Relaxed structures: P63/mmc AlTi4N3(0001) on Pm-3m AuZn(111)

9 cells of AlTi4N3(0001) on 4 of AuZn(111), with [1-210] along [10-1]; the film is strained by −0.6% and −0.6% in the plane and +0.5% along its normal. The learned potential PET-MAD placed the film on the substrate, for up to three pairs of terminations. DFT then relaxed up to 6 Å on each side of the interface, with the rest of the substrate held and the rest of the film rigid, and the same atoms of each slab alone.

The interface (9 Al, 28 Au, 27 N, 36 Ti and 28 Zn atoms), relaxed in r2SCAN+rVV10:
128
Lattice="8.8809 0 0 -4.4404 7.691 0 0 0 35.84" pbc="T T F"
Au 0.002 2.559 6.514
Au 4.443 2.559 6.514
Au -2.218 6.405 6.514
Au 2.222 6.405 6.514
Zn 2.222 1.279 6.92
Zn 6.662 1.279 6.92
Zn 0.002 5.125 6.92
Zn 4.442 5.125 6.92
Au 2.22 3.841 7.89
Au 6.661 3.841 7.89
Au 0 7.686 7.89
Au 4.441 7.686 7.89
Zn -0.006 2.561 9.064
Zn 4.435 2.561 9.064
Zn -2.226 6.406 9.064
Zn 2.215 6.406 9.064
Au 2.215 1.279 9.8
Au 6.656 1.279 9.8
Au -0.005 5.124 9.8
Au 4.435 5.124 9.8
Zn 4.437 0.001 10.701
Zn 8.878 0.001 10.701
Zn 2.217 3.846 10.701
Zn 6.657 3.846 10.701
Au 0 2.564 11.661
Au 4.44 2.564 11.661
Au -2.22 6.409 11.661
Au 2.22 6.409 11.661
Zn 2.22 1.282 12.567
Zn 6.661 1.282 12.567
Zn 0 5.127 12.567
Zn 4.44 5.127 12.567
Au 8.847 0.029 13.307
Au 2.233 3.841 13.341
Au 6.618 3.829 13.309
Au 4.42 0.051 13.37
Zn 0.041 2.597 14.426
Zn 4.528 2.559 14.446
Zn -2.343 6.505 14.421
Zn 2.239 6.653 14.477
Au 4.235 5 15.247
Au 2.364 1.495 15.347
Au 6.696 1.567 15.458
Zn 1.563 4.386 15.732
Zn 0.109 0.064 15.841
Au -1.333 4.532 15.795
Zn 0.007 6.896 15.76
Au 4.551 1.047 17.613
Zn 3.275 3.497 17.617
Au 0.308 3.265 17.721
Zn 6.126 3.361 17.665
Au 4.818 5.989 17.749
Au 1.794 6.116 17.676
Zn 1.739 0.863 17.751
Zn 7.588 0.894 17.78
Zn -1.289 6.123 17.786
Ti 3.226 0.045 19.922
Ti 0.269 0.057 19.899
Ti 6.17 0.053 19.914
Ti -1.223 2.611 19.929
Ti 1.769 2.602 19.915
Ti 4.708 2.637 19.919
Ti -2.672 5.158 19.924
Ti 0.279 5.166 19.874
Ti 3.221 5.168 19.892
N 0.274 1.754 21.033
N 3.239 1.757 21.041
N 6.184 1.758 21.044
N -1.199 4.319 21.042
N 1.753 4.316 21.023
N 4.71 4.324 21.044
N -2.688 6.878 21.031
N 0.266 6.873 21.025
N 3.223 6.884 21.019
Ti 4.712 0.899 22.25
Ti 0.276 3.465 22.241
Ti 1.745 6.024 22.241
Ti 4.709 6.03 22.238
Ti 1.749 0.899 22.259
Ti 7.673 0.898 22.255
Ti 3.227 3.469 22.259
Ti 6.192 3.461 22.267
Ti -1.201 6.028 22.251
N 0.275 0.041 23.515
N 3.236 0.041 23.518
N 6.195 0.041 23.516
N -1.203 2.607 23.518
N 1.756 2.607 23.517
N 4.715 2.606 23.517
N -2.688 5.173 23.516
N 0.276 5.169 23.517
N 3.235 5.174 23.515
Ti 0.276 1.75 24.764
Ti 3.237 1.75 24.764
Ti 6.197 1.75 24.764
Ti -1.204 4.314 24.764
Ti 1.756 4.314 24.764
Ti 4.717 4.314 24.764
Ti -2.684 6.877 24.764
Ti 0.276 6.877 24.764
Ti 3.237 6.877 24.764
N 1.758 0.898 25.965
N 4.718 0.898 25.965
N 7.678 0.898 25.965
N 0.277 3.462 25.965
N 3.238 3.462 25.965
N 6.198 3.462 25.965
N -1.203 6.026 25.965
N 1.758 6.026 25.965
N 4.718 6.026 25.965
Ti 0.278 0.043 27.124
Ti 3.238 0.043 27.124
Ti 6.198 0.043 27.124
Ti -1.202 2.606 27.124
Ti 1.758 2.606 27.124
Ti 4.718 2.606 27.124
Ti -2.682 5.17 27.124
Ti 0.278 5.17 27.124
Ti 3.238 5.17 27.124
Al 0.281 1.75 29.35
Al 3.241 1.75 29.35
Al 6.201 1.75 29.35
Al -1.2 4.314 29.35
Al 1.761 4.314 29.35
Al 4.721 4.314 29.35
Al -2.68 6.878 29.35
Al 0.281 6.878 29.35
Al 3.241 6.878 29.35

The strained slab of P63/mmc AlTi4N3(0001) alone (9 Al, 27 N and 36 Ti atoms), relaxed in r2SCAN+rVV10:
72
Lattice="8.8809 0 0 -4.4404 7.691 0 0 0 23.04" pbc="T T F"
Ti 0.265 0.047 6.822
Ti 3.225 0.047 6.822
Ti 6.185 0.047 6.822
Ti -1.216 2.611 6.822
Ti 1.745 2.611 6.822
Ti 4.705 2.611 6.822
Ti -2.696 5.175 6.822
Ti 0.265 5.175 6.822
Ti 3.225 5.175 6.822
N 0.264 1.757 7.941
N 3.224 1.757 7.941
N 6.184 1.757 7.941
N -1.216 4.321 7.941
N 1.744 4.321 7.941
N 4.704 4.321 7.941
N -2.696 6.884 7.941
N 0.264 6.884 7.941
N 3.224 6.884 7.941
Ti 1.741 0.904 9.154
Ti 4.702 0.904 9.154
Ti 7.662 0.904 9.154
Ti 0.261 3.467 9.154
Ti 3.222 3.467 9.154
Ti 6.182 3.467 9.154
Ti -1.219 6.031 9.154
Ti 1.741 6.031 9.154
Ti 4.702 6.031 9.154
N 0.266 0.047 10.422
N 3.226 0.047 10.422
N 6.186 0.047 10.422
N -1.214 2.61 10.422
N 1.746 2.61 10.422
N 4.706 2.61 10.422
N -2.695 5.174 10.422
N 0.266 5.174 10.422
N 3.226 5.174 10.422
Ti 0.264 1.756 11.667
Ti 3.224 1.756 11.667
Ti 6.184 1.756 11.667
Ti -1.216 4.319 11.667
Ti 1.744 4.319 11.667
Ti 4.704 4.319 11.667
Ti -2.697 6.883 11.667
Ti 0.264 6.883 11.667
Ti 3.224 6.883 11.667
N 1.745 0.904 12.868
N 4.705 0.904 12.868
N 7.666 0.904 12.868
N 0.265 3.468 12.868
N 3.225 3.468 12.868
N 6.186 3.468 12.868
N -1.215 6.031 12.868
N 1.745 6.031 12.868
N 4.705 6.031 12.868
Ti 0.265 0.049 14.027
Ti 3.226 0.049 14.027
Ti 6.186 0.049 14.027
Ti -1.215 2.612 14.027
Ti 1.745 2.612 14.027
Ti 4.706 2.612 14.027
Ti -2.695 5.176 14.027
Ti 0.265 5.176 14.027
Ti 3.226 5.176 14.027
Al 0.268 1.756 16.253
Al 3.228 1.756 16.253
Al 6.189 1.756 16.253
Al -1.212 4.32 16.253
Al 1.748 4.32 16.253
Al 4.709 4.32 16.253
Al -2.692 6.883 16.253
Al 0.268 6.883 16.253
Al 3.228 6.883 16.253

The interface (9 Al, 28 Au, 27 N, 36 Ti and 28 Zn atoms), relaxed in r2SCAN+rVV10:
128
Lattice="8.8809 0 0 -4.4404 7.691 0 0 0 36" pbc="T T F"
Zn 2.223 1.278 6.526
Zn 6.663 1.278 6.526
Zn 0.002 5.123 6.526
Zn 4.443 5.123 6.526
Au -2.218 3.841 7.109
Au 2.223 3.841 7.109
Au -4.438 7.686 7.109
Au 0.003 7.686 7.109
Zn 0.003 2.56 7.861
Zn 4.444 2.56 7.861
Zn -2.217 6.406 7.861
Zn 2.224 6.406 7.861
Au 2.219 1.274 9.171
Au 6.659 1.274 9.171
Au -0.002 5.119 9.171
Au 4.439 5.119 9.171
Zn 2.218 3.841 9.889
Zn 6.659 3.841 9.889
Zn -0.002 7.686 9.889
Zn 4.438 7.686 9.889
Au -0.003 2.559 10.783
Au 4.437 2.559 10.783
Au -2.223 6.404 10.783
Au 2.217 6.404 10.783
Zn 2.22 1.282 11.757
Zn 6.661 1.282 11.757
Zn 0 5.127 11.757
Zn 4.44 5.127 11.757
Au 0 0 12.663
Au 4.44 0 12.663
Au -2.22 3.845 12.663
Au 2.22 3.845 12.663
Zn 4.44 2.566 13.366
Zn 2.138 6.356 13.435
Zn -0.063 2.792 13.791
Zn -2.099 6.304 13.761
Au 2.111 1.29 14.363
Au 6.659 1.277 14.427
Au 4.452 5.121 14.448
Zn 0.069 0.016 15.311
Zn 2.023 3.87 15.289
Zn -0.12 7.613 15.296
Zn 6.514 3.716 15.438
Au -0.277 5.052 15.381
Au 4.195 2.492 15.911
Au 2.234 6.471 16.031
Zn 1.93 1.194 16.981
Zn 6.668 1.18 17.15
Zn 4.308 5.295 17.154
Au -0.29 3.047 17.745
Au -2.033 6.074 17.764
Au 8.765 0.015 17.91
Au 4.301 0.478 17.936
Au 2.479 3.61 17.92
Zn 0.599 5.571 17.859
Au 5.78 3.407 17.992
Ti 2.552 6.689 19.949
Ti 2.62 1.597 20.023
Ti -0.375 1.59 20.052
Ti 5.541 1.601 20.087
Ti 1.101 4.148 20.119
Ti 4.077 4.13 20.086
Ti -1.806 4.176 20.088
Ti -3.333 6.698 20.064
Ti -0.372 6.7 20.127
N 7.027 0.716 21.147
N 1.122 0.733 21.161
N 4.063 0.736 21.225
N -0.369 3.287 21.229
N 2.6 3.28 21.22
N 5.568 3.299 21.24
N -1.851 5.857 21.234
N 1.115 5.857 21.226
N 4.057 5.853 21.155
Ti 1.117 2.424 22.41
Ti 4.066 2.432 22.424
Ti 7.036 2.425 22.416
Ti -0.373 4.997 22.434
Ti 2.6 5.011 22.405
Ti 5.548 5.008 22.421
Ti -1.857 7.568 22.416
Ti 1.13 7.567 22.406
Ti 4.057 7.557 22.374
N -0.367 1.572 23.675
N 2.592 1.578 23.68
N 5.557 1.574 23.683
N -1.849 4.141 23.679
N 1.118 4.138 23.682
N 4.072 4.144 23.683
N -3.332 6.709 23.675
N -0.367 6.71 23.682
N 2.595 6.707 23.671
Ti 1.113 0.722 24.928
Ti 4.074 0.722 24.928
Ti 7.034 0.722 24.928
Ti -0.367 3.285 24.928
Ti 2.594 3.285 24.928
Ti 5.554 3.285 24.928
Ti -1.847 5.849 24.928
Ti 1.113 5.849 24.928
Ti 4.074 5.849 24.928
N 1.115 2.434 26.129
N 4.075 2.434 26.129
N 7.035 2.434 26.129
N -0.366 4.997 26.129
N 2.595 4.997 26.129
N 5.555 4.997 26.129
N -1.846 7.561 26.129
N 1.115 7.561 26.129
N 4.075 7.561 26.129
Ti -0.365 1.578 27.288
Ti 2.595 1.578 27.288
Ti 5.555 1.578 27.288
Ti -1.845 4.142 27.288
Ti 1.115 4.142 27.288
Ti 4.075 4.142 27.288
Ti -3.325 6.705 27.288
Ti -0.365 6.705 27.288
Ti 2.595 6.705 27.288
Al 1.118 0.722 29.514
Al 4.078 0.722 29.514
Al 7.038 0.722 29.514
Al -0.362 3.285 29.514
Al 2.598 3.285 29.514
Al 5.558 3.285 29.514
Al -1.842 5.849 29.514
Al 1.118 5.849 29.514
Al 4.078 5.849 29.514
